Relaxed structures: amorphous Si78Zr22 oxynitride with 55% N

A learned potential made each cell by melting and quenching, and DFT then relaxed it at 0 K.

A cell of the glass, with its volume free (N34O27Si30Zr9), relaxed in r2SCAN+rVV10:
100
Lattice="10.6423 0 0 0 10.6423 0 0 0 10.6423" pbc="T T T"
O 0.08 1.364 0.047
Zr 6.024 7.56 0.449
O 8.491 0.4 0.519
Zr 2.267 7.147 0.643
N 9.52 4.837 0.658
O 6.562 9.504 0.936
N 6.227 4.091 1.072
O 1.577 8.977 1.115
Si 5.696 0.2 1.287
O 9.419 8.354 1.312
N 3.97 7.633 1.604
O 6.648 1.487 1.651
O 0.729 3.014 1.766
Si 0.034 4.492 1.879
Zr 7.848 4.954 1.968
N 1.278 5.693 2.023
N 6.936 6.768 2.037
Zr 8.513 9.915 2.144
Si 5.938 2.858 2.227
O 2.129 0.93 2.286
Si 1.545 9.956 2.372
Si 0.628 1.6 2.537
O 4.417 2.456 2.515
N 10.593 10.563 2.71
N 5.094 10.386 2.804
O 9.438 4.024 3.02
Si 3.597 8.048 3.216
Si 1.922 5.55 3.639
O 8.923 6.511 3.62
Si 7.39 7.26 3.606
N 6.786 3.341 3.698
N 2.543 9.498 3.668
O 8.567 0.755 3.831
Zr 3.888 1.057 3.838
O 2.729 4.124 3.833
N 7.416 8.933 3.783
Si 5.822 9.487 4.077
N 0.174 1.917 4.174
N 2.765 6.88 4.248
N 4.84 8.137 4.358
Si 10.091 0.305 4.558
Zr 8.772 2.72 4.557
N 0.589 5.111 4.634
O 6.614 6.353 4.714
Si 9.804 5.905 4.877
Zr 1.534 3.252 5.141
Si 6.004 3.211 5.286
O 5.442 10.462 5.337
N 4.582 2.358 5.417
N 0.289 9.595 5.386
Si 2.065 9.88 5.393
N 2.451 0.957 5.594
Si 3.717 7.572 5.582
O 8.733 4.863 5.735
O 7.356 2.569 6.1
N 9.429 0.86 6.156
Si 6.047 6.095 6.215
N 9.759 7.011 6.157
O 5.935 4.493 6.281
N 3.124 8.973 6.372
Si 10.154 8.59 6.618
Si 3.458 2.004 6.689
N 10.554 3.207 6.828
N 4.524 6.649 6.783
N 2.549 3.406 7.031
Si 8.769 5.961 7.073
Si 8.302 0.123 7.316
N 7.241 6.653 7.281
Zr 4.899 10.084 7.305
Si 10.418 1.613 7.364
N 8.609 9.103 7.361
O 6.746 0.311 7.572
O 1.24 5.721 7.599
O 0.728 8.369 7.686
Si 1.192 4.092 7.759
Zr 8.146 3.24 7.918
N 4.037 1.159 8.073
O 1.034 1.283 8.336
Si 7.334 8.052 8.29
N 9.157 5.034 8.418
N 9.064 1.257 8.545
Si 4.494 6.997 8.54
Si 1.324 7.102 8.49
N 5.601 8.447 8.565
O 6.787 3.669 9.13
N 2.876 7.242 9.183
N 0.779 3.846 9.438
Si 4.029 1.707 9.696
N 5.263 5.968 9.735
O 10.085 9.548 9.73
Si 1.139 2.177 9.768
O 4.441 3.265 9.844
Si 10.185 5.152 9.777
N 0.18 6.842 9.847
N 7.978 7.702 9.809
Si 9.575 0.42 10.021
Si 5.625 4.334 10.113
O 2.553 1.774 10.34
Si 9.546 8.092 10.34
O 4.809 0.613 10.631

A cell of the glass, with its volume free (N34O27Si30Zr9), relaxed in r2SCAN+rVV10:
100
Lattice="10.6653 0 0 0 10.6653 0 0 0 10.6653" pbc="T T T"
N 0.375 10.371 0.046
Si 7.141 1.94 0.187
Zr 6.537 5.245 0.247
N 1.886 8.291 0.682
O 5.805 3.084 0.815
N 7.459 7.003 0.808
N 0.278 5.092 0.897
N 9.812 8.032 1.167
Si 0.425 9.137 1.183
N 0.032 2.064 1.364
N 7.566 1.476 1.76
Si 10.592 3.749 1.844
Si 8.235 7.998 1.957
O 7.715 9.512 2.019
Si 5.162 3.495 2.231
O 3.993 6.965 2.182
Si 2.68 7.878 2.184
O 5.261 10.518 2.158
O 3.553 3.448 2.309
O 5.735 5.026 2.265
Si 6.858 0.122 2.444
N 9.134 4.234 2.562
Zr 10.389 6.307 2.58
O 0.342 10.044 2.579
Si 0.442 1.009 2.711
O 3.089 9.285 2.947
Zr 8.28 2.65 3.324
N 1.002 4.027 3.294
N 1.467 7.282 3.298
N 1.913 1.438 3.383
Si 2.425 3.071 3.409
N 8.74 7.391 3.436
Si 4.509 9.825 3.462
O 5.782 2.725 3.552
Zr 5.3 6.521 3.729
O 9.875 1.301 3.803
N 5.606 8.614 4.101
N 6.876 0.398 4.193
N 4.198 0.506 4.573
O 6.993 5.874 4.568
Si 5.607 1.482 4.673
N 10.148 5.817 4.793
Si 8.495 6.442 4.822
Si 0.397 4.403 4.888
O 4.015 5.55 4.931
Si 2.635 1.142 4.953
N 3.022 2.939 5.053
O 8.018 3.425 5.1
Si 6.654 9.55 5.181
Zr 1.317 7.184 5.272
Zr 9.905 10.647 5.45
N 8.287 9.359 5.659
O 0.087 3.119 5.787
O 1.688 5.135 5.756
Si 3.248 4.444 5.868
N 1.56 0.326 6.006
N 5.974 2.115 6.201
O 2.691 8.449 6.27
N 0.071 8.698 6.333
Si 7.247 3.346 6.484
O 5.668 9.653 6.471
N 8.409 6.841 6.551
Si 9.03 8.415 6.884
Si 1.556 9.521 6.887
N 6.397 4.73 7.022
N 9.599 0.661 7.291
N 3.651 4.476 7.501
Si 7.146 6.184 7.536
Zr 10.437 2.526 7.642
Si 5.754 1.326 7.685
N 8.421 3.136 7.684
O 5.941 7.247 7.752
Zr 4.536 8.602 7.85
O 7.026 0.443 8.065
Si 5.221 4.189 8.148
O 4.43 0.492 8.196
Si 8.524 0.09 8.514
N 8.747 9.001 8.515
O 5.627 2.684 8.617
N 1.839 9.48 8.609
N 3.114 7.149 8.777
Si 8.634 4.148 9.014
Si 3.405 5.512 8.95
N 10.313 4.094 9.103
N 7.926 5.733 9.06
O 0.839 1.545 9.32
N 0.366 6.887 9.414
N 4.984 5.15 9.552
Si 1.802 7.868 9.567
Si 1.692 0.124 9.71
O 2.189 4.795 9.736
O 4.844 9.217 9.727
Si 4.62 0.136 9.856
Si 0.628 5.224 9.928
Zr 9.013 7.437 9.898
N 8.685 1.09 9.964
O 7.789 3.508 10.346
O 3.119 0.525 10.403
O 5.943 0.868 10.392
Si 10.265 1.216 10.578
